Relaxed structures from a DFT study of Zn on Ga's site at the Ga core of the 90° Shockley partial in GaP (F-43m)

They can include metastable forms and reference structures, such as a clean host or a free molecule. Learned potentials proposed many of the starting structures, and made any amorphous part.

The defect in the dipole's cell (Ga287P288Zn, charge +3), relaxed in r2SCAN:
576
Lattice="18.8726 -18.9398 0.0166 21.1277 18.9398 -0.0294 0 0 15.4207" pbc="T T T"
P 15.073 -13.019 0.011
Ga 17.303 -12.225 0.01
P 10.557 -9.873 0.018
P 17.274 -9.859 0.008
P 23.921 -9.839 0.004
Ga 12.796 -9.063 0.006
Ga 19.503 -9.073 0.006
Ga 26.134 -9.063 0.001
P 19.541 -6.708 0.005
P 26.157 -6.712 0.005
Ga 28.374 -5.956 0.021
Ga 8.273 -5.899 0.007
Ga 15.092 -5.923 0.005
Ga 21.77 -5.916 0.002
P 15.211 -3.552 0.007
P 21.891 -3.551 -0.002
P 28.438 -3.591 0.014
Ga 17.487 -2.768 0.002
P 3.283 -0.419 0.018
P 17.796 -0.411 0.017
Ga 20.05 0.405 -0.004
Ga 13.825 0.639 -0.001
P 34.083 2.709 0.001
P 20.325 2.758 -0.005
Ga 22.575 3.562 -0.008
Ga 36.308 3.559 -0.015
P 16.054 5.947 0
P 22.679 5.92 -0.004
P 29.43 5.855 0.03
Ga 18.275 6.716 -0.006
Ga 24.923 6.697 0
Ga 31.676 6.672 -0.003
P 11.672 9.067 -0.009
P 18.29 9.068 0
P 24.956 9.065 -0.005
Ga 13.882 9.826 0.025
Ga 20.503 9.86 -0.009
Ga 27.193 9.851 0.006
P 20.462 12.221 -0.014
P 27.171 12.226 -0.012
Ga 16.052 12.948 -0.009
Ga 22.677 13.007 -0.018
Ga 18.128 16.148 -0.025
Ga 29.416 3.467 0.085
P 13.854 12.167 0.067
Ga 30.661 -2.892 0.222
P 31.266 -0.6 0.746
P 33.333 -0.602 1.637
Zn 10.567 0.679 1.702
P 11.718 -3.437 1.839
P 16.329 -16.174 1.932
Ga 18.543 -15.371 1.934
P 18.429 -13.014 1.934
P 25.046 -12.98 1.919
Ga 13.911 -12.264 1.939
Ga 20.641 -12.221 1.932
P 13.907 -9.875 1.936
P 20.612 -9.863 1.931
P 27.219 -9.852 1.927
Ga 9.435 -9.059 1.948
Ga 16.151 -9.08 1.938
Ga 22.823 -9.067 1.931
Ga 29.439 -9.128 1.93
P 29.431 -6.798 1.935
P 9.441 -6.661 1.934
P 16.191 -6.704 1.942
P 22.855 -6.711 1.928
Ga 18.439 -5.923 1.933
Ga 25.07 -5.933 1.927
Ga 11.69 -5.842 1.898
P 4.816 -3.557 1.938
P 18.562 -3.555 1.936
P 25.164 -3.573 1.919
Ga 33.753 -2.923 1.93
Ga 14.051 -2.762 1.899
Ga 20.815 -2.755 1.922
Ga 27.379 -2.822 1.934
P 27.704 -0.464 1.863
P 6.69 -0.398 1.917
P 21.131 -0.401 1.905
Ga 4.375 0.413 1.911
Ga 16.731 0.41 1.939
Ga 23.403 0.405 1.854
Ga 37.761 0.408 1.889
P 4.083 2.769 1.913
P 17.001 2.76 1.923
P 23.69 2.756 1.907
P 10.523 2.943 1.856
Ga 32.839 3.425 1.929
Ga 25.976 3.517 1.915
Ga 6.247 3.62 1.863
Ga 19.244 3.555 1.92
Ga 12.705 3.685 1.94
P 32.793 5.828 1.917
P 19.347 5.912 1.924
P 26.05 5.889 1.921
P 12.761 6.004 1.921
Ga 14.979 6.729 1.935
Ga 21.575 6.71 1.922
Ga 8.367 6.755 1.892
P 28.33 9.05 1.935
P 14.984 9.065 1.948
P 21.607 9.072 1.921
Ga 17.191 9.848 1.93
Ga 23.835 9.858 1.92
P 17.151 12.199 1.928
P 23.805 12.225 1.913
Ga 19.349 13 1.916
Ga 26.033 13.012 1.915
P 19.239 15.359 1.902
Ga 21.431 16.164 1.898
P 21.123 18.527 1.898
Ga 31.628 -6.051 2.039
Ga 7.051 -2.771 1.95
P 14.409 -0.395 1.968
Ga 28.308 6.658 1.962
P 30.49 2.65 2.063
P 31.588 -3.715 2.171
Ga 29.859 0.362 2.372
P 11.022 -0.353 3.741
Ga 26.597 0.382 3.741
Ga 34.303 0.384 3.711
P 12.807 -6.65 3.844
P 28.328 -3.766 3.849
P 21.888 -3.559 3.846
Ga 24.115 -2.767 3.842
Ga 10.666 -2.713 3.836
P 3.334 -0.414 3.846
P 24.387 -0.411 3.814
P 36.604 -0.418 3.755
Ga 1.084 0.404 3.834
Ga 20.042 0.405 3.84
P 34.054 2.732 3.834
P 13.717 2.793 3.844
P 20.327 2.757 3.841
Ga 36.302 3.547 3.822
Ga 22.581 3.553 3.835
Ga 9.519 3.693 3.803
P 22.685 5.917 3.843
P 9.454 6.015 3.839
Ga 24.93 6.7 3.846
P 24.967 9.074 3.845
Ga 20.497 9.853 3.849
P 20.459 12.214 3.844
P 27.203 12.259 3.843
Ga 22.673 13.003 3.839
P 22.561 15.366 3.828
Ga 18.129 16.167 3.821
P 19.66 -16.178 3.859
Ga 21.854 -15.369 3.86
P 15.069 -13.03 3.861
P 21.746 -13.018 3.86
Ga 17.3 -12.234 3.859
Ga 23.942 -12.22 3.856
P 10.556 -9.883 3.872
P 17.276 -9.869 3.859
P 23.908 -9.873 3.857
Ga 19.504 -9.08 3.857
Ga 26.112 -9.1 3.854
Ga 12.789 -9.049 3.857
P 26.115 -6.765 3.856
P 19.545 -6.716 3.854
Ga 28.336 -6.084 3.862
Ga 15.07 -5.888 3.862
Ga 21.77 -5.92 3.852
Ga 8.319 -5.847 3.868
P 34.844 -3.621 3.874
P 15.153 -3.504 3.864
P 8.322 -3.429 3.864
Ga 3.642 -2.782 3.858
Ga 17.451 -2.754 3.853
P 17.75 -0.397 3.881
Ga 13.358 0.456 3.906
Ga 7.248 0.627 3.882
P 27.071 2.71 3.867
P 7.312 2.914 3.85
Ga 15.953 3.56 3.859
P 29.424 5.848 3.916
P 16.037 5.914 3.861
Ga 18.259 6.699 3.853
Ga 31.677 6.66 3.854
Ga 11.67 6.759 3.852
P 11.663 9.087 3.857
P 18.284 9.054 3.853
Ga 13.887 9.811 3.885
Ga 27.208 9.87 3.856
P 13.869 12.144 3.924
Ga 16.052 12.963 3.862
Ga 29.4 3.46 3.982
Ga 30.444 -2.921 4.1
P 29.876 -0.614 4.643
P 27.799 -0.606 5.508
P 33.426 -0.468 5.687
Ga 37.736 0.4 5.693
Ga 10.461 0.64 5.72
P 21.135 18.536 5.723
P 16.309 -16.181 5.78
Ga 18.531 -15.381 5.785
P 18.421 -13.022 5.789
P 25.042 -12.968 5.798
Ga 13.946 -12.226 5.789
Ga 20.635 -12.23 5.79
P 13.924 -9.852 5.78
P 20.605 -9.871 5.787
P 27.218 -9.837 5.787
Ga 9.435 -9.064 5.801
Ga 16.164 -9.068 5.782
Ga 22.816 -9.076 5.783
Ga 29.436 -9.105 5.805
P 29.431 -6.773 5.81
P 9.442 -6.665 5.799
P 16.202 -6.699 5.774
P 22.843 -6.722 5.782
Ga 25.058 -5.956 5.782
Ga 11.698 -5.864 5.794
Ga 18.447 -5.919 5.777
P 4.809 -3.564 5.783
P 18.569 -3.556 5.767
P 25.13 -3.606 5.778
P 11.744 -3.464 5.802
Ga 27.341 -2.913 5.759
Ga 7.04 -2.777 5.775
Ga 20.818 -2.756 5.769
Ga 33.736 -2.831 5.786
Ga 14.059 -2.693 5.817
P 6.627 -0.404 5.83
P 21.124 -0.402 5.759
Ga 4.346 0.417 5.785
Ga 16.642 0.412 5.815
Ga 23.367 0.415 5.751
P 4.078 2.773 5.777
P 17.014 2.758 5.781
P 23.67 2.764 5.77
P 10.546 2.929 5.772
Ga 25.941 3.543 5.768
Ga 32.923 3.534 5.801
Ga 6.236 3.636 5.82
Ga 19.25 3.551 5.771
Ga 12.776 3.66 5.796
P 19.353 5.912 5.777
P 26.038 5.907 5.78
P 32.843 5.9 5.779
P 12.759 5.986 5.777
Ga 14.98 6.723 5.795
Ga 21.58 6.706 5.772
Ga 28.293 6.682 5.817
Ga 8.363 6.771 5.771
P 14.985 9.061 5.81
P 21.611 9.069 5.774
P 28.324 9.064 5.791
Ga 17.195 9.84 5.782
Ga 23.838 9.853 5.773
P 17.16 12.188 5.779
P 23.805 12.22 5.767
Ga 19.352 13.008 5.769
Ga 26.032 13.005 5.768
P 19.241 15.371 5.753
Ga 21.436 16.172 5.754
Ga 31.638 -6.038 5.864
P 31.607 -3.699 5.947
P 14.318 -0.324 5.904
P 30.686 2.698 5.923
Ga 31.287 0.405 6.227
P 9.771 -0.433 7.618
P 24.534 -0.406 7.617
Ga 26.845 0.387 7.575
Ga 34.542 0.37 7.567
P 19.65 -16.178 7.713
Ga 21.844 -15.372 7.725
P 15.074 -13.02 7.719
P 21.748 -13.013 7.717
Ga 17.304 -12.226 7.719
Ga 23.936 -12.181 7.719
P 10.557 -9.875 7.731
P 17.275 -9.86 7.713
P 23.92 -9.835 7.712
Ga 12.8 -9.073 7.713
Ga 19.504 -9.073 7.714
Ga 26.129 -9.051 7.711
P 12.84 -6.692 7.698
P 19.542 -6.708 7.709
P 26.155 -6.704 7.714
Ga 28.374 -5.954 7.73
Ga 8.263 -5.915 7.729
Ga 15.096 -5.913 7.704
Ga 21.769 -5.915 7.708
P 28.438 -3.589 7.724
P 34.839 -3.643 7.7
P 8.181 -3.544 7.731
P 15.219 -3.545 7.692
P 21.89 -3.549 7.7
Ga 3.667 -2.768 7.723
Ga 10.423 -2.758 7.667
Ga 17.491 -2.76 7.698
Ga 24.121 -2.752 7.697
P 3.361 -0.402 7.743
P 17.816 -0.408 7.677
P 36.753 -0.423 7.653
Ga 1.083 0.402 7.699
Ga 20.055 0.406 7.675
P 27.106 2.731 7.67
P 34.085 2.709 7.71
P 7.342 2.815 7.718
P 20.333 2.759 7.698
P 13.828 2.899 7.723
Ga 16.023 3.625 7.715
Ga 22.577 3.562 7.697
Ga 36.311 3.558 7.695
Ga 9.49 3.695 7.722
P 22.681 5.92 7.704
P 29.429 5.854 7.741
P 9.462 6.016 7.691
P 16.08 5.962 7.719
Ga 18.289 6.732 7.708
Ga 24.923 6.697 7.709
Ga 31.676 6.671 7.709
Ga 11.678 6.75 7.709
P 11.671 9.076 7.706
P 18.301 9.081 7.712
P 24.954 9.064 7.706
Ga 13.884 9.83 7.74
Ga 27.19 9.846 7.719
Ga 20.512 9.871 7.703
P 20.47 12.231 7.698
P 27.163 12.219 7.704
Ga 16.054 12.951 7.702
Ga 22.685 13.017 7.696
P 22.579 15.38 7.683
Ga 18.131 16.15 7.685
Ga 7.592 0.463 7.8
Ga 29.414 3.466 7.795
P 13.855 12.171 7.779
Ga 30.661 -2.891 7.932
Ga 13.373 0.606 7.935
P 31.265 -0.599 8.457
Ga 11.188 0.615 9.132
P 33.333 -0.6 9.347
P 11.786 -3.458 9.532
P 16.332 -16.173 9.641
Ga 18.546 -15.371 9.646
P 18.429 -13.014 9.644
P 25.038 -12.968 9.633
Ga 13.913 -12.266 9.649
Ga 20.642 -12.221 9.645
P 13.91 -9.879 9.645
P 20.61 -9.862 9.64
P 27.213 -9.832 9.635
Ga 16.153 -9.081 9.643
Ga 22.821 -9.064 9.642
Ga 29.436 -9.118 9.644
P 29.431 -6.79 9.647
P 16.196 -6.706 9.64
P 22.852 -6.707 9.637
Ga 11.712 -5.853 9.599
Ga 18.442 -5.922 9.638
Ga 25.067 -5.926 9.637
P 18.569 -3.555 9.634
P 25.159 -3.567 9.629
Ga 33.753 -2.921 9.64
Ga 20.819 -2.752 9.626
Ga 27.376 -2.82 9.644
Ga 14.129 -2.713 9.605
P 27.698 -0.461 9.572
P 14.648 -0.391 9.638
P 21.145 -0.398 9.593
Ga 16.846 0.405 9.632
Ga 23.41 0.407 9.555
Ga 37.776 0.41 9.593
P 4.071 2.765 9.632
P 17.054 2.764 9.633
P 23.694 2.758 9.615
P 10.566 2.858 9.591
Ga 32.839 3.425 9.639
Ga 25.977 3.519 9.624
Ga 6.224 3.632 9.626
Ga 19.271 3.564 9.632
Ga 12.728 3.706 9.617
P 32.793 5.828 9.628
P 19.365 5.921 9.634
P 26.052 5.892 9.631
P 12.772 6.022 9.644
Ga 14.991 6.738 9.644
Ga 21.587 6.719 9.633
Ga 8.354 6.78 9.608
P 21.616 9.08 9.632
P 28.334 9.054 9.646
Ga 17.197 9.855 9.64
Ga 23.843 9.868 9.633
P 17.155 12.206 9.639
P 23.814 12.235 9.627
Ga 19.354 13.006 9.627
Ga 26.042 13.03 9.634
P 19.244 15.365 9.612
Ga 21.437 16.169 9.61
P 21.146 18.533 9.599
Ga 9.439 -9.051 9.662
P 9.452 -6.651 9.65
Ga 31.629 -6.047 9.75
P 4.831 -3.539 9.658
Ga 7.057 -2.702 9.69
Ga 4.448 0.414 9.69
Ga 28.309 6.662 9.673
P 14.991 9.074 9.661
P 6.732 -0.338 9.806
P 30.489 2.65 9.773
P 31.588 -3.712 9.882
Ga 29.855 0.363 10.082
P 11.373 -0.365 11.293
Ga 34.306 0.385 11.417
Ga 10.754 -2.666 11.497
P 24.38 -0.407 11.527
P 36.609 -0.415 11.457
Ga 13.571 0.415 11.536
Ga 26.593 0.383 11.453
P 34.055 2.732 11.544
P 13.763 2.78 11.518
Ga 36.303 3.548 11.532
Ga 15.971 3.566 11.547
Ga 22.596 3.56 11.549
Ga 9.46 3.706 11.506
P 9.462 6.031 11.518
P 22.561 15.369 11.54
Ga 18.13 16.169 11.531
P 19.654 -16.177 11.574
Ga 21.851 -15.372 11.58
P 15.069 -13.029 11.572
P 21.744 -13.018 11.573
Ga 17.301 -12.232 11.57
Ga 23.939 -12.214 11.572
P 10.559 -9.881 11.582
P 17.276 -9.867 11.569
P 23.905 -9.867 11.569
Ga 19.504 -9.077 11.568
Ga 26.106 -9.089 11.564
Ga 12.793 -9.05 11.567
P 26.111 -6.756 11.566
P 12.817 -6.654 11.553
P 19.542 -6.712 11.566
Ga 28.334 -6.08 11.573
Ga 15.083 -5.902 11.566
Ga 21.768 -5.916 11.564
Ga 8.338 -5.795 11.579
P 28.326 -3.762 11.559
P 21.885 -3.554 11.558
P 34.845 -3.618 11.583
P 15.189 -3.527 11.565
P 8.366 -3.372 11.579
Ga 3.64 -2.77 11.573
Ga 17.482 -2.757 11.564
Ga 24.112 -2.764 11.555
P 3.328 -0.407 11.578
P 17.863 -0.408 11.574
Ga 1.089 0.405 11.551
Ga 20.112 0.406 11.554
P 27.07 2.711 11.578
P 20.351 2.762 11.556
P 7.287 2.887 11.552
P 29.424 5.849 11.626
P 16.053 5.918 11.566
P 22.696 5.924 11.555
Ga 18.269 6.705 11.559
Ga 24.939 6.709 11.557
Ga 31.677 6.661 11.564
Ga 11.668 6.775 11.56
P 11.666 9.1 11.569
P 18.29 9.059 11.563
P 24.977 9.084 11.556
Ga 13.889 9.818 11.594
Ga 20.501 9.858 11.559
Ga 27.218 9.887 11.566
P 13.871 12.149 11.635
P 20.462 12.218 11.554
P 27.222 12.28 11.554
Ga 16.053 12.966 11.572
Ga 22.675 13.007 11.551
Ga 29.4 3.461 11.693
Ga 30.443 -2.918 11.811
Ga 7.76 0.585 11.791
P 29.873 -0.613 12.354
Ga 9.988 0.625 12.871
P 27.797 -0.605 13.22
P 33.427 -0.467 13.394
Ga 37.726 0.399 13.401
P 10.509 2.868 13.404
Ga 12.696 3.62 13.403
P 21.116 18.534 13.428
P 16.306 -16.18 13.492
Ga 18.527 -15.379 13.497
P 18.419 -13.02 13.501
P 25.042 -12.971 13.508
Ga 13.946 -12.223 13.501
Ga 20.634 -12.227 13.499
P 20.603 -9.868 13.499
P 13.924 -9.848 13.495
P 27.216 -9.834 13.489
Ga 9.438 -9.053 13.508
Ga 16.165 -9.069 13.496
Ga 22.815 -9.074 13.496
Ga 29.434 -9.102 13.514
P 29.43 -6.77 13.521
P 9.451 -6.653 13.503
P 16.202 -6.7 13.492
P 22.842 -6.72 13.495
Ga 25.057 -5.956 13.497
Ga 18.447 -5.921 13.494
Ga 11.705 -5.849 13.495
P 4.815 -3.562 13.488
P 18.572 -3.556 13.492
P 25.128 -3.605 13.491
P 11.76 -3.451 13.501
Ga 27.34 -2.912 13.471
Ga 14.085 -2.765 13.517
Ga 20.823 -2.754 13.49
Ga 33.736 -2.83 13.496
Ga 7.033 -2.718 13.484
P 14.51 -0.407 13.506
P 21.134 -0.4 13.499
Ga 4.341 0.411 13.528
Ga 16.798 0.412 13.492
Ga 23.375 0.417 13.478
P 4.076 2.77 13.492
P 17.026 2.764 13.483
P 23.675 2.766 13.487
Ga 25.944 3.546 13.482
Ga 32.923 3.534 13.511
Ga 6.242 3.627 13.49
Ga 19.263 3.558 13.481
P 19.358 5.916 13.487
P 26.041 5.911 13.492
P 32.843 5.9 13.489
P 12.753 5.959 13.47
Ga 14.967 6.713 13.488
Ga 21.585 6.709 13.483
Ga 28.296 6.687 13.528
Ga 8.36 6.773 13.453
P 14.981 9.053 13.517
P 21.612 9.07 13.485
P 28.328 9.07 13.5
Ga 17.19 9.834 13.489
Ga 23.84 9.855 13.483
P 17.157 12.183 13.489
P 23.808 12.221 13.476
Ga 19.349 13.005 13.479
Ga 26.034 13.014 13.474
P 19.236 15.367 13.464
Ga 21.429 16.17 13.463
Ga 31.638 -6.037 13.574
P 6.551 -0.389 13.559
P 30.687 2.698 13.633
P 31.606 -3.698 13.657
Ga 31.287 0.405 13.935
P 10.058 -0.327 15.125
Ga 10.427 -2.667 15.346
P 24.537 -0.408 15.34
Ga 26.848 0.386 15.29
Ga 34.539 0.369 15.278
Ga 9.483 3.702 15.335
P 19.647 -16.177 15.426
Ga 21.844 -15.368 15.423
P 21.749 -13.011 15.427
Ga 23.941 -12.185 15.421
P 12.829 -6.677 15.415
P 34.836 -3.646 15.41
P 8.202 -3.525 15.416
Ga 3.654 -2.778 15.419
Ga 24.123 -2.753 15.413
P 36.748 -0.424 15.364
Ga 1.035 0.4 15.414
Ga 7.741 0.429 15.393
P 27.108 2.731 15.383
P 7.357 2.787 15.392
P 13.741 2.918 15.395
Ga 16.001 3.61 15.407
P 9.459 6.02 15.374
Ga 11.674 6.738 15.397
P 22.567 15.37 15.392
